Relaxed surfaces of Ag2Ga (P-62m)

Miller indices refer to the conventional cell with roughly a = 7.7 Å, c = 2.9 Å. A slab's termination, or an adsorbate's site, needn't be the most stable one. Unless it was free, the lattice is the bulk crystal's, which may come from another functional.

A (11-21) slab with CO added as an adsorbate (Ag24CGa12O), relaxed in RPBE with the first 18 atoms held:
38
Lattice="8.4864 0 0 -2.6728 8.0545 0 0 0 22.7449" pbc="T T F"
Ga 5.798 8.033 5.969
Ag 4.148 5.746 6.271
Ag 2.712 0.239 6.424
Ag -0.627 2.649 6.424
Ag 2.386 3.306 6.695
Ag 5.738 0.451 6.806
Ga 5.237 3.295 6.78
Ag -1.379 5.588 6.806
Ga 1.478 6.008 6.78
Ga 1.047 1.45 8.334
Ag 5.203 7.209 8.596
Ag 3.838 1.734 8.8
Ag 0.437 4.189 8.8
Ag 3.439 4.765 8.994
Ag 6.842 1.975 9.197
Ag -0.28 7.116 9.197
Ga 6.337 4.861 9.526
Ga 2.617 7.545 9.526
Ga 2.117 2.933 10.739
Ag 0.452 0.626 11.031
Ag 4.89 3.173 11.108
Ag 1.472 5.64 11.108
Ag 4.482 6.209 11.44
Ag 3.415 0.556 11.476
Ag -0.548 3.416 11.476
Ga 6.328 0.859 11.873
Ga -1.178 6.277 11.873
Ga 3.116 4.317 13.366
Ag 1.484 2.056 13.512
Ag 5.89 4.566 13.51
Ag 2.479 7.029 13.51
Ag 4.512 1.931 13.857
Ag 0.412 4.891 13.857
Ag 5.556 7.698 13.912
Ga 7.305 2.35 14.108
Ga -0.07 7.673 14.108
C 5.12 7.094 16.008
O 5.111 7.081 17.155

A (11-21) slab with CO added as an adsorbate (Ag24CGa12O), relaxed in RPBE with the first 18 atoms held:
38
Lattice="8.4864 0 0 -2.6728 8.0545 0 0 0 22.7449" pbc="T T F"
Ga 7.31 2.348 6.004
Ga -0.074 7.677 6.004
Ag 4.532 1.958 6.315
Ag 0.431 4.918 6.315
Ag 5.591 7.747 6.484
Ag 1.507 2.088 6.739
Ag 5.891 4.657 6.669
Ag 2.565 7.058 6.669
Ga 3.134 4.343 6.81
Ga 6.337 0.941 8.334
Ga -1.102 6.311 8.334
Ag 3.439 0.512 8.664
Ag -0.597 3.426 8.664
Ag 4.486 6.215 8.867
Ag 4.885 3.184 9.061
Ag 1.483 5.639 9.061
Ag 0.437 0.605 9.265
Ga 2.094 2.901 9.526
Ga 6.338 4.833 10.701
Ga 2.591 7.539 10.7
Ag 6.826 1.978 11.01
Ag -0.273 7.102 11.009
Ag 3.431 4.753 11.176
Ag 3.868 1.755 11.496
Ag 0.447 4.224 11.494
Ag 5.205 7.213 11.486
Ga 1.05 1.454 11.885
Ga 5.281 3.37 13.34
Ga 1.537 6.075 13.335
Ag 5.764 0.472 13.416
Ag -1.366 5.619 13.417
Ag 2.43 3.365 13.607
Ag 2.727 0.195 13.765
Ag -0.674 2.648 13.763
Ag 4.202 5.82 13.835
Ga 0.004 0.002 14.146
C 2.234 3.123 15.763
O 2.257 3.165 16.91
